Relaxed structures from a DFT study of the CsCl-type RuAl(110) / about 10 Å of melt-quenched W2C / CsCl-type RuAl(110) junction

They can include metastable forms and reference structures, such as a clean host or a free molecule. Learned potentials proposed many of the starting structures, and made any amorphous part.

The stack (60 Al, 20 C, 60 Ru and 40 W atoms), relaxed in r2SCAN under constraints:
180
Lattice="8.9491 0 0 2.983 8.4373 0 0 0 43" pbc="T T F"
Al 1.492 0 6.5
Al 4.475 0 6.5
Al 7.458 0 6.5
Ru 2.983 2.109 6.5
Ru 5.966 2.109 6.5
Ru 8.949 2.109 6.5
Al 1.492 4.219 6.5
Al 4.475 4.219 6.5
Al 7.458 4.219 6.5
Ru 2.983 6.328 6.5
Ru 5.966 6.328 6.5
Ru 8.949 6.328 6.5
Ru 0 0 8.609
Ru 2.983 0 8.609
Ru 5.966 0 8.609
Al 1.492 2.109 8.609
Al 4.475 2.109 8.609
Al 7.458 2.109 8.609
Ru 2.983 4.219 8.609
Ru 5.966 4.219 8.609
Ru 8.949 4.219 8.609
Al 4.475 6.328 8.609
Al 7.458 6.328 8.609
Al 10.441 6.328 8.609
Al 1.488 0.003 10.721
Al 4.47 0.001 10.707
Al 7.47 0.001 10.708
Ru 2.979 2.109 10.708
Ru 5.957 2.111 10.699
Ru 8.954 2.107 10.702
Al 1.499 4.224 10.702
Al 4.474 4.218 10.704
Al 7.443 4.22 10.704
Ru 2.999 6.328 10.713
Ru 5.957 6.328 10.714
Ru 8.952 6.329 10.702
Al 1.482 2.093 12.823
Al 4.467 2.097 12.815
Al 7.443 2.104 12.783
Ru 2.997 4.211 12.83
Ru 5.935 4.226 12.843
Ru 8.945 4.204 12.782
Al 7.455 6.323 12.798
Al 10.488 6.324 12.791
Ru 5.965 8.423 12.833
Ru 8.964 8.428 12.806
Al 4.472 6.332 12.879
Ru 2.985 8.43 12.87
Al 4.501 0.05 14.813
Al 1.47 4.146 14.784
Al 7.418 4.192 14.771
Al 1.502 0.04 14.887
Al 7.448 0.017 14.896
Al 4.481 4.216 14.933
Ru 9.066 6.359 14.912
Ru 2.968 2.126 15.028
Ru 8.84 2.118 15.04
Ru 5.963 2.083 15.063
Ru 6.074 6.366 15.131
Ru 2.989 6.381 15.222
C 10.382 5.677 16.423
C 6.911 5.285 16.607
W 8.757 4.446 17.028
W 1.292 1.988 17.105
W 3.093 0.048 17.194
W 4.531 2.203 17.204
W 2.854 4.236 17.223
W 8.383 7.323 17.214
W 7.224 1.665 17.417
W 4.935 5.831 17.415
W 3.174 8.052 17.404
C 10.13 8.184 18.268
C 8.433 2.858 18.515
W 6.651 4.377 18.637
W 10.378 6.089 18.646
C 4.728 7.458 18.703
C 8.326 5.765 18.785
C 5.867 2.498 18.934
C 2.997 4.773 19.184
W 1.218 3.406 19.378
W 6.63 6.951 19.496
W 5.538 0.546 19.597
W 2.157 0.863 19.701
W 4.048 3.084 19.896
W 11.366 8.208 20.152
W 7.437 2.702 20.637
C 3.902 1.202 20.843
W 8.48 5.223 20.933
C 8.041 7.309 20.95
W 5.222 5.316 20.962
W 2.356 5.427 21.033
C 6.957 0.731 21.256
C 0.902 0.57 21.404
C 5.538 3.384 21.595
W 1.179 2.836 21.811
W 5.361 1.541 22.432
W 9.616 7.339 22.381
W 2.64 0.901 22.547
W 6.712 6.919 22.53
W 3.756 7.103 22.538
W 8.336 0.947 22.882
C 8.415 3.076 22.918
W 3.728 3.907 22.878
C 8.312 5.746 23.046
W 6.661 4.279 23.169
W 10.033 4.732 23.589
C 3.854 1.983 23.858
C 5.253 7.71 23.902
C 3.124 5.445 24.019
W 5.039 5.823 24.824
W 3.824 0.17 25.038
W 2.273 2.649 25.022
W 8.271 2.861 24.994
W 8.293 6.435 25.022
W 11.085 6.88 24.95
W 0.91 0.414 25.092
W 6.688 0.581 25.07
W 5.299 2.759 25.098
C 6.719 4.422 25.439
C 9.826 4.122 25.736
Ru 5.375 4.74 27.133
Ru 2.222 4.752 27.137
Ru 8.223 4.824 27.067
Ru 5.261 0.535 27.231
Ru 8.273 0.547 27.194
Ru 2.304 0.568 27.229
Al 3.793 6.833 27.271
Al 6.722 6.919 27.341
Al 6.791 2.579 27.418
Al 9.741 2.611 27.412
Al 3.782 2.688 27.363
Al 9.765 6.916 27.377
Al 0.803 0.518 29.421
Al 3.789 0.526 29.429
Al 6.776 0.515 29.423
Ru 2.3 2.636 29.414
Ru 5.279 2.63 29.411
Ru 8.268 2.638 29.423
Al 3.792 4.738 29.374
Al 6.773 4.748 29.394
Al 9.771 4.752 29.36
Ru 5.267 6.845 29.364
Ru 8.256 6.841 29.368
Ru 11.267 6.85 29.363
Ru 2.297 0.519 31.517
Ru 5.284 0.518 31.519
Ru 8.267 0.524 31.519
Al 3.792 2.635 31.517
Al 6.766 2.638 31.519
Al 9.764 2.636 31.52
Ru 2.298 4.747 31.499
Ru 5.281 4.748 31.504
Ru 8.271 4.742 31.5
Al 6.775 6.849 31.497
Al 3.788 6.851 31.503
Al 9.759 6.852 31.491
Al 0.808 0.525 33.606
Al 3.791 0.525 33.606
Al 6.774 0.525 33.606
Ru 2.3 2.634 33.606
Ru 5.283 2.634 33.606
Ru 8.266 2.634 33.606
Al 3.791 4.744 33.606
Al 6.774 4.744 33.606
Al 9.757 4.744 33.606
Ru 5.283 6.853 33.606
Ru 8.266 6.853 33.606
Ru 11.249 6.853 33.606
Ru 2.3 0.525 35.716
Ru 5.283 0.525 35.716
Ru 8.266 0.525 35.716
Al 3.791 2.634 35.716
Al 6.774 2.634 35.716
Al 9.757 2.634 35.716
Ru 2.3 4.744 35.716
Ru 5.283 4.744 35.716
Ru 8.266 4.744 35.716
Al 3.791 6.853 35.716
Al 6.774 6.853 35.716
Al 9.757 6.853 35.716

The stack (60 Al, 20 C, 60 Ru and 40 W atoms), relaxed in r2SCAN under constraints:
180
Lattice="8.9491 0 0 2.983 8.4373 0 0 0 43" pbc="T T F"
Al 1.492 0 6.5
Al 4.475 0 6.5
Al 7.458 0 6.5
Ru 2.983 2.109 6.5
Ru 5.966 2.109 6.5
Ru 8.949 2.109 6.5
Al 1.492 4.219 6.5
Al 4.475 4.219 6.5
Al 7.458 4.219 6.5
Ru 2.983 6.328 6.5
Ru 5.966 6.328 6.5
Ru 8.949 6.328 6.5
Ru 0 0 8.609
Ru 2.983 0 8.609
Ru 5.966 0 8.609
Al 1.492 2.109 8.609
Al 4.475 2.109 8.609
Al 7.458 2.109 8.609
Ru 2.983 4.219 8.609
Ru 5.966 4.219 8.609
Ru 8.949 4.219 8.609
Al 4.475 6.328 8.609
Al 7.458 6.328 8.609
Al 10.441 6.328 8.609
Ru 2.972 2.11 10.685
Ru 5.968 2.095 10.698
Ru 8.961 2.115 10.69
Al 1.496 4.229 10.706
Al 4.475 4.216 10.704
Al 7.459 4.218 10.7
Ru 2.983 6.329 10.73
Ru 5.964 6.319 10.719
Ru 8.948 6.335 10.714
Al 4.461 8.43 10.71
Al 7.459 8.43 10.716
Al 10.455 8.436 10.726
Al 4.414 2.096 12.722
Al 7.525 2.116 12.737
Al 1.494 2.13 12.768
Ru 2.992 4.248 12.844
Ru 5.975 4.213 12.819
Ru 8.954 4.271 12.82
Ru 5.948 8.415 12.819
Al 4.462 6.326 12.86
Al 7.45 6.327 12.851
Al 10.453 6.37 12.856
Ru 2.996 8.436 12.894
Ru 8.963 8.405 12.857
Ru 5.969 2.063 14.759
Al 4.537 4.147 14.813
Al 10.433 4.477 14.763
Al 7.408 8.357 14.817
Al 7.488 4.233 14.876
Al 4.508 8.433 14.888
Al 10.478 8.432 14.923
Ru 2.99 2.067 14.993
Ru 8.989 2.173 14.978
Ru 5.94 6.274 15.078
Ru 8.879 6.355 15.259
Ru 3.057 6.433 15.432
C 1.514 2.996 16.085
C 4.79 5.296 16.543
C 8.313 7.726 16.949
C 3.707 8.014 16.9
W 7.022 2.4 16.98
W 3.076 4.034 17.035
W 4.568 1.498 17.053
C 6.344 0.294 17.409
W 1.44 1.47 17.397
W 7.125 5.571 17.413
W 6.014 7.906 17.427
W 9.191 4.009 17.458
W 10.117 6.361 17.633
W 3.93 6.409 18.164
W 5.286 3.842 18.342
C 8.484 2.257 18.393
W 8.144 0.204 18.465
W 8.396 7.995 19.24
W 3.547 1.902 19.45
W 2.559 4.394 19.559
W 6.143 6.118 19.928
W 6.963 2.386 20.027
W 9.733 2.378 19.963
W 8.835 5.279 20.038
W 4.613 8.383 20.032
C 3.998 5.881 20.308
W 11.108 6.936 20.411
C 7.023 0.384 20.485
C 7.756 6.946 20.944
C 6.961 4.333 21.048
W 4.857 4.001 21.175
C 10.193 3.97 21.208
C 4.374 1.979 21.336
W 3.635 0.064 21.665
W 8.623 0.711 22.013
W 8.457 3.368 22.184
W 9.199 7.648 22.315
W 4.267 6.585 22.389
W 2.619 2.732 22.454
W 7.138 5.824 22.637
W 10.492 5.383 22.659
W 5.718 1.827 22.901
C 3.534 4.581 22.974
C 11.338 7.377 23.197
C 5.932 7.514 23.354
C 7.601 1.979 23.616
C 8.725 4.716 23.678
C 2.491 2.007 24.418
W 4.141 0.506 24.516
W 4.318 3.422 24.645
W 4.464 8.319 24.726
W 7.366 0.117 24.765
W 9.161 1.96 24.893
W 7.242 3.768 24.856
W 2.979 6.138 24.936
W 8.823 6.324 24.875
W 1.596 4.004 24.976
W 5.925 6.113 25.025
C 7.377 7.402 25.91
C 4.453 4.986 25.967
Ru 8.942 4.016 27.039
Ru 2.966 8.312 26.967
Ru 8.873 8.275 26.991
Al 7.408 1.945 27.144
Ru 3.014 4.122 27.143
Ru 5.898 4.064 27.078
Ru 5.961 8.25 27.065
Al 4.431 1.95 27.154
Al 10.393 6.192 27.244
Al 1.535 1.947 27.27
Al 7.46 6.02 27.418
Al 4.411 6.335 27.451
Ru 5.935 1.953 29.213
Ru 8.908 1.954 29.247
Ru 2.976 1.956 29.26
Al 7.425 4.041 29.325
Al 1.462 4.05 29.313
Ru 2.919 6.196 29.345
Ru 8.946 6.168 29.323
Al 4.437 8.316 29.325
Al 7.441 8.285 29.33
Al 10.403 8.306 29.263
Al 4.453 4.075 29.374
Ru 5.945 6.182 29.359
Al 1.457 1.953 31.39
Al 4.459 1.955 31.398
Al 7.423 1.957 31.388
Ru 2.947 4.055 31.431
Ru 5.944 4.062 31.433
Ru 8.924 4.057 31.421
Al 4.438 6.176 31.438
Al 7.441 6.177 31.437
Al 10.408 6.172 31.448
Ru 2.945 8.291 31.418
Ru 5.937 8.293 31.428
Ru 8.929 8.289 31.415
Ru 2.955 1.957 33.519
Ru 5.938 1.957 33.519
Ru 8.921 1.957 33.519
Al 1.463 4.067 33.519
Al 4.446 4.067 33.519
Al 7.43 4.067 33.519
Ru 2.955 6.176 33.519
Ru 5.938 6.176 33.519
Ru 8.921 6.176 33.519
Al 4.446 8.285 33.519
Al 7.43 8.285 33.519
Al 10.413 8.285 33.519
Al 1.463 1.957 35.628
Al 4.446 1.957 35.628
Al 7.43 1.957 35.628
Ru 2.955 4.067 35.628
Ru 5.938 4.067 35.628
Ru 8.921 4.067 35.628
Al 4.446 6.176 35.628
Al 7.43 6.176 35.628
Al 10.413 6.176 35.628
Ru 2.955 8.285 35.628
Ru 5.938 8.285 35.628
Ru 8.921 8.285 35.628

The stack (60 Al, 20 C, 60 Ru and 40 W atoms), relaxed in r2SCAN under constraints:
180
Lattice="8.9491 0 0 2.983 8.4373 0 0 0 43" pbc="T T F"
Al 1.492 0 6.5
Al 4.475 0 6.5
Al 7.458 0 6.5
Ru 2.983 2.109 6.5
Ru 5.966 2.109 6.5
Ru 8.949 2.109 6.5
Al 1.492 4.219 6.5
Al 4.475 4.219 6.5
Al 7.458 4.219 6.5
Ru 2.983 6.328 6.5
Ru 5.966 6.328 6.5
Ru 8.949 6.328 6.5
Ru 0 0 8.609
Ru 2.983 0 8.609
Ru 5.966 0 8.609
Al 1.492 2.109 8.609
Al 4.475 2.109 8.609
Al 7.458 2.109 8.609
Ru 2.983 4.219 8.609
Ru 5.966 4.219 8.609
Ru 8.949 4.219 8.609
Al 4.475 6.328 8.609
Al 7.458 6.328 8.609
Al 10.441 6.328 8.609
Al 1.495 0.004 10.704
Al 7.46 0 10.714
Ru 2.984 2.112 10.714
Ru 5.965 2.104 10.716
Ru 8.947 2.107 10.724
Al 4.482 4.217 10.704
Al 7.454 4.215 10.704
Al 10.436 4.215 10.707
Ru 2.986 6.331 10.7
Ru 5.963 6.33 10.706
Ru 8.947 6.325 10.696
Al 7.449 8.436 10.703
Ru 0.024 0.011 12.844
Ru 5.943 0.008 12.818
Al 1.483 2.129 12.842
Al 4.473 2.116 12.831
Al 7.464 2.089 12.842
Ru 2.99 4.223 12.814
Ru 5.972 4.2 12.843
Ru 8.932 4.205 12.835
Al 4.479 6.328 12.782
Al 7.455 6.328 12.77
Al 10.435 6.321 12.765
Ru 2.974 0.025 12.851
Al 10.427 8.238 14.704
Al 4.414 0.104 14.813
Al 4.499 4.129 14.803
Al 10.424 4.338 14.754
Al 1.529 0.045 14.895
Al 7.455 4.159 14.879
Ru 3.023 6.31 15.032
Ru 5.966 6.297 15.01
Ru 8.893 6.302 15.018
Ru 5.988 2.085 15.193
Ru 2.961 2.177 15.173
Ru 8.973 2.109 15.257
C 7.455 1.003 16.225
C 4.587 5.712 16.345
C 7.346 7.067 16.317
C 1.492 3.09 16.372
C 8.235 6.166 17.046
W 3.023 4.352 17.118
C 3.644 6.517 17.123
W 8.81 8.32 17.159
W 8.918 0.028 17.401
W 6.029 4.523 17.43
W 4.474 2.233 17.467
W 10.351 6.381 17.537
W 9.05 4.138 17.567
W 5.593 7.488 17.567
W 7.291 2.289 17.718
W 1.917 1.756 17.88
C 4.416 4.078 18.686
C 5.854 1.16 18.76
W 7.769 6.193 19.126
C 7.368 4.053 19.239
W 3.603 6.178 19.239
W 4.094 0.427 19.679
C 5.778 7.052 19.721
W 7.505 0.076 19.757
W 9.145 2.675 19.843
W 1.332 0.207 20.108
W 3.082 3.192 20.085
W 10.152 5.632 20.221
W 6.182 2.472 20.282
W 5.517 4.993 20.341
C 2.775 7.16 20.849
C 8.813 7.287 20.847
C 4.322 1.839 21.217
W 7.899 4.552 21.365
W 6.762 6.997 21.736
W 3.18 5.506 22.137
W 5.708 0.508 22.277
W 1.417 3.507 22.281
W 2.734 1.025 22.375
C 5.485 5.365 22.475
W 7.677 2.25 22.566
W 4.759 3.327 22.592
W 11.832 8.34 22.554
W 9.331 6.373 22.894
C 0.819 1.723 23.264
C 8.794 4.318 23.388
W 4.978 7.015 23.72
C 2.567 6.614 23.855
W 6.952 4.904 24.115
W 7.427 7.972 24.626
W 2.923 2.527 24.732
W 5.926 2.348 24.803
W 10.472 5.014 24.85
W 10.263 8.305 24.781
W 8.708 2.759 24.919
W 4.2 4.851 24.882
W 1.126 0.586 25.035
C 8.962 6.606 25.262
C 6.015 6.317 25.405
C 4.321 1.307 25.756
Ru 5.862 4.77 26.887
Ru 8.792 4.779 26.861
Ru 5.745 0.544 27.014
Ru 2.863 0.592 27.004
Ru 8.699 0.533 27.078
Ru 2.846 4.757 27.056
Al 7.305 6.825 27.142
Al 4.3 6.884 27.106
Al 1.329 2.672 27.159
Al 7.273 2.66 27.211
Al 4.348 2.77 27.245
Al 10.28 6.844 27.16
Ru 5.793 6.898 29.145
Al 1.313 0.56 29.225
Ru 2.805 2.674 29.221
Ru 5.801 2.68 29.225
Ru 8.78 2.685 29.204
Al 4.334 4.789 29.223
Al 7.294 4.787 29.191
Al 10.237 4.782 29.196
Ru 2.819 6.874 29.191
Ru 8.776 6.895 29.18
Al 4.302 0.559 29.259
Al 7.268 0.56 29.261
Ru 2.806 0.56 31.331
Ru 5.788 0.559 31.34
Ru 8.779 0.558 31.327
Al 1.312 2.675 31.322
Al 4.299 2.677 31.326
Al 7.294 2.671 31.326
Ru 2.805 4.78 31.319
Ru 5.799 4.784 31.316
Ru 8.775 4.791 31.32
Al 4.307 6.886 31.308
Al 7.275 6.89 31.305
Al 10.272 6.889 31.311
Al 1.318 0.562 33.419
Al 4.301 0.562 33.419
Al 7.284 0.562 33.419
Ru 2.81 2.671 33.419
Ru 5.793 2.671 33.419
Ru 8.776 2.671 33.419
Al 4.301 4.781 33.419
Al 7.284 4.781 33.419
Al 10.267 4.781 33.419
Ru 2.81 6.89 33.419
Ru 5.793 6.89 33.419
Ru 8.776 6.89 33.419
Ru 2.81 0.562 35.529
Ru 5.793 0.562 35.529
Ru 8.776 0.562 35.529
Al 1.318 2.671 35.529
Al 4.301 2.671 35.529
Al 7.284 2.671 35.529
Ru 2.81 4.781 35.529
Ru 5.793 4.781 35.529
Ru 8.776 4.781 35.529
Al 4.301 6.89 35.529
Al 7.284 6.89 35.529
Al 10.267 6.89 35.529

One of the parted halves (36 Al, 20 C, 36 Ru and 40 W atoms), relaxed in r2SCAN with the first 24 atoms held:
132
Lattice="8.9491 0 0 2.983 8.4373 0 0 0 43" pbc="T T F"
Al 0.808 0.525 33.606
Al 3.791 0.525 33.606
Al 6.774 0.525 33.606
Ru 2.3 2.634 33.606
Ru 5.283 2.634 33.606
Ru 8.266 2.634 33.606
Al 3.791 4.744 33.606
Al 6.774 4.744 33.606
Al 9.757 4.744 33.606
Ru 5.283 6.853 33.606
Ru 8.266 6.853 33.606
Ru 11.249 6.853 33.606
Ru 2.3 0.525 35.716
Ru 5.283 0.525 35.716
Ru 8.266 0.525 35.716
Al 3.791 2.634 35.716
Al 6.774 2.634 35.716
Al 9.757 2.634 35.716
Ru 2.3 4.744 35.716
Ru 5.283 4.744 35.716
Ru 8.266 4.744 35.716
Al 3.791 6.853 35.716
Al 6.774 6.853 35.716
Al 9.757 6.853 35.716
Al 1.468 3.983 14.624
Al 7.339 4.078 14.588
Al 4.364 8.422 14.696
Al 7.475 8.426 14.683
Ru 8.794 2.047 14.927
Al 10.504 8.306 14.888
Ru 2.955 2.013 15.002
Ru 9.021 6.26 14.96
Ru 6.002 1.907 15.166
Al 4.643 4.041 15.255
Ru 6.191 6.293 15.363
Ru 3.122 6.309 15.726
C 10.397 5.425 16.247
C 6.595 4.81 16.609
W 8.742 4.357 16.865
W 1.209 1.862 16.958
W 5.919 8.11 16.998
W 2.816 3.914 17.205
W 8.478 7.505 17.198
W 4.397 1.823 17.283
W 7.179 1.56 17.37
W 3.229 7.953 17.548
W 4.86 5.48 17.783
C 8.593 2.699 18.279
W 10.519 5.978 18.447
C 10.208 8.131 18.368
C 8.467 5.773 18.601
W 6.932 4.234 18.692
C 4.845 7.375 18.749
C 5.954 2.408 18.929
C 3.299 4.842 19.181
W 1.218 3.384 19.268
W 6.794 6.909 19.408
W 5.678 0.521 19.717
W 2.215 0.82 19.657
W 4.073 2.973 19.805
W 11.388 8.106 20.214
W 5.11 5.335 20.781
C 3.943 1.114 20.861
W 7.337 2.797 20.892
W 8.56 5.215 20.893
C 8.078 7.247 20.933
W 2.339 5.399 20.956
C 7.012 0.742 21.317
C 0.929 0.559 21.368
C 5.436 3.464 21.593
W 1.154 2.835 21.749
W 9.594 7.351 22.385
W 2.638 0.896 22.515
W 5.351 1.568 22.476
W 6.688 6.887 22.483
W 3.745 7.062 22.568
W 8.37 0.942 22.889
W 3.704 3.93 22.864
C 8.43 3.091 22.959
C 8.318 5.726 23.02
W 6.639 4.309 23.149
W 10.07 4.748 23.555
C 3.824 2.008 23.853
C 5.26 7.716 23.873
C 3.155 5.45 24.059
W 5.061 5.851 24.843
W 3.83 0.167 25.006
W 2.269 2.651 25.036
W 8.278 2.874 24.995
W 8.286 6.422 24.992
W 11.076 6.876 24.967
W 0.916 0.409 25.098
W 6.689 0.597 25.069
W 5.283 2.777 25.103
C 6.727 4.438 25.428
C 9.83 4.152 25.715
Ru 5.384 4.736 27.137
Ru 2.211 4.751 27.139
Ru 8.223 4.824 27.06
Ru 5.252 0.541 27.224
Ru 8.27 0.544 27.196
Ru 2.305 0.565 27.227
Al 3.791 6.83 27.279
Al 6.723 6.921 27.331
Al 6.789 2.576 27.416
Al 9.739 2.61 27.415
Al 3.777 2.689 27.368
Al 9.752 6.918 27.374
Al 0.804 0.517 29.42
Al 3.788 0.528 29.43
Al 6.773 0.514 29.421
Ru 2.298 2.637 29.415
Ru 5.279 2.631 29.411
Ru 8.266 2.637 29.423
Al 3.793 4.74 29.375
Al 6.775 4.748 29.395
Al 9.767 4.753 29.361
Ru 5.27 6.847 29.363
Ru 8.253 6.844 29.367
Ru 11.263 6.85 29.364
Ru 2.296 0.519 31.518
Ru 5.283 0.519 31.518
Ru 8.267 0.524 31.518
Al 3.791 2.635 31.517
Al 6.766 2.639 31.519
Al 9.763 2.637 31.52
Ru 2.297 4.747 31.499
Ru 5.28 4.748 31.504
Ru 8.27 4.744 31.501
Al 6.774 6.85 31.498
Al 3.788 6.851 31.502
Al 9.758 6.852 31.491

One of the parted halves (24 Al and 24 Ru atoms), relaxed in r2SCAN with the first 24 atoms held:
48
Lattice="8.9491 0 0 2.983 8.4373 0 0 0 43" pbc="T T F"
Al 1.492 0 6.5
Al 4.475 0 6.5
Al 7.458 0 6.5
Ru 2.983 2.109 6.5
Ru 5.966 2.109 6.5
Ru 8.949 2.109 6.5
Al 1.492 4.219 6.5
Al 4.475 4.219 6.5
Al 7.458 4.219 6.5
Ru 2.983 6.328 6.5
Ru 5.966 6.328 6.5
Ru 8.949 6.328 6.5
Ru 0 0 8.609
Ru 2.983 0 8.609
Ru 5.966 0 8.609
Al 1.492 2.109 8.609
Al 4.475 2.109 8.609
Al 7.458 2.109 8.609
Ru 2.983 4.219 8.609
Ru 5.966 4.219 8.609
Ru 8.949 4.219 8.609
Al 4.475 6.328 8.609
Al 7.458 6.328 8.609
Al 10.441 6.328 8.609
Al 1.492 0.001 10.705
Al 4.475 0.002 10.706
Al 7.457 0.001 10.706
Ru 2.983 2.111 10.695
Ru 5.966 2.111 10.695
Ru 8.949 2.11 10.695
Al 4.474 4.22 10.706
Al 7.458 4.22 10.705
Al 10.44 4.22 10.706
Ru 2.983 6.329 10.695
Ru 5.966 6.329 10.695
Ru 8.949 6.33 10.695
Ru 0.001 0.002 12.806
Ru 2.983 0.003 12.806
Ru 5.965 0.003 12.806
Al 1.491 2.112 12.782
Al 4.474 2.113 12.783
Al 7.458 2.11 12.784
Ru 2.983 4.222 12.806
Ru 5.967 4.22 12.805
Ru 8.949 4.221 12.806
Al 4.476 6.329 12.783
Al 7.458 6.33 12.783
Al 10.44 6.331 12.784

One of the parted halves (36 Al, 20 C, 36 Ru and 40 W atoms), relaxed in r2SCAN with the first 24 atoms held:
132
Lattice="8.9491 0 0 2.983 8.4373 0 0 0 43" pbc="T T F"
Ru 2.955 1.957 33.519
Ru 5.938 1.957 33.519
Ru 8.921 1.957 33.519
Al 1.463 4.067 33.519
Al 4.446 4.067 33.519
Al 7.43 4.067 33.519
Ru 2.955 6.176 33.519
Ru 5.938 6.176 33.519
Ru 8.921 6.176 33.519
Al 4.446 8.285 33.519
Al 7.43 8.285 33.519
Al 10.413 8.285 33.519
Al 1.463 1.957 35.628
Al 4.446 1.957 35.628
Al 7.43 1.957 35.628
Ru 2.955 4.067 35.628
Ru 5.938 4.067 35.628
Ru 8.921 4.067 35.628
Al 4.446 6.176 35.628
Al 7.43 6.176 35.628
Al 10.413 6.176 35.628
Ru 2.955 8.285 35.628
Ru 5.938 8.285 35.628
Ru 8.921 8.285 35.628
Al 7.453 8.334 14.596
Ru 6.028 2.088 14.689
Al 4.5 4.221 14.711
Al 10.408 4.61 14.662
Al 7.53 4.298 14.797
Al 4.477 8.409 14.897
Al 10.443 8.416 14.885
Ru 3.079 2.091 14.998
Ru 8.959 2.216 14.972
Ru 5.938 6.245 15.194
Ru 8.832 6.369 15.459
Ru 2.988 6.492 15.667
C 1.515 3.038 15.946
C 4.772 5.236 16.58
W 4.541 1.495 16.932
W 6.992 2.413 16.905
W 3.046 4.049 16.98
C 3.776 8.056 16.965
C 8.284 7.782 17.075
W 1.495 1.515 17.35
C 6.342 0.349 17.437
W 9.2 3.992 17.389
W 7.001 5.467 17.419
W 6.023 7.899 17.511
W 10.055 6.369 17.724
W 3.93 6.416 18.218
C 8.478 2.267 18.325
W 8.162 0.226 18.443
W 5.226 3.8 18.351
W 8.393 8.058 19.285
W 3.57 1.909 19.426
W 2.521 4.401 19.513
W 9.72 2.417 19.91
W 1.637 0.002 20.04
W 6.983 2.435 20.007
W 6.121 6.106 19.951
W 8.819 5.303 20.069
C 3.971 5.847 20.335
W 11.119 6.976 20.427
C 7.035 0.436 20.493
C 7.739 6.954 20.943
C 6.936 4.33 21.075
W 4.827 3.989 21.2
C 10.197 3.982 21.196
C 4.305 1.988 21.36
W 3.622 0.069 21.68
W 8.64 0.724 22.019
W 8.467 3.375 22.182
W 9.195 7.651 22.313
W 4.262 6.582 22.396
W 2.568 2.723 22.476
W 7.134 5.823 22.644
W 10.491 5.391 22.659
W 5.718 1.828 22.889
C 3.516 4.575 22.991
C 11.336 7.384 23.195
C 5.931 7.509 23.365
C 7.599 1.984 23.607
C 8.725 4.719 23.683
C 2.49 1.999 24.43
W 4.152 0.503 24.523
W 4.324 3.419 24.638
W 4.468 8.321 24.732
W 7.369 0.124 24.76
W 9.164 1.966 24.886
W 7.241 3.767 24.857
W 2.979 6.143 24.936
W 8.828 6.328 24.875
W 1.596 4.012 24.975
W 5.925 6.109 25.032
C 7.379 7.399 25.914
C 4.451 4.98 25.966
Ru 8.941 4.014 27.039
Ru 2.967 8.313 26.965
Ru 8.875 8.274 26.992
Al 7.409 1.945 27.142
Ru 3.015 4.12 27.143
Ru 5.897 4.061 27.079
Ru 5.963 8.248 27.067
Al 4.432 1.948 27.153
Al 10.393 6.191 27.245
Al 1.535 1.946 27.267
Al 7.461 6.017 27.419
Al 4.411 6.333 27.45
Ru 5.935 1.952 29.213
Ru 8.908 1.953 29.246
Ru 2.976 1.955 29.259
Al 1.463 4.049 29.313
Al 7.425 4.04 29.325
Ru 2.92 6.196 29.345
Ru 8.946 6.167 29.324
Al 4.438 8.315 29.324
Al 7.442 8.284 29.33
Al 10.403 8.305 29.263
Al 4.453 4.074 29.374
Ru 5.945 6.181 29.359
Al 1.458 1.953 31.389
Al 4.459 1.955 31.398
Al 7.424 1.957 31.387
Ru 2.947 4.055 31.431
Ru 5.944 4.062 31.433
Ru 8.924 4.057 31.42
Al 4.438 6.176 31.438
Al 7.441 6.177 31.437
Al 10.408 6.173 31.448
Ru 2.945 8.291 31.417
Ru 5.937 8.293 31.428
Ru 8.929 8.29 31.415
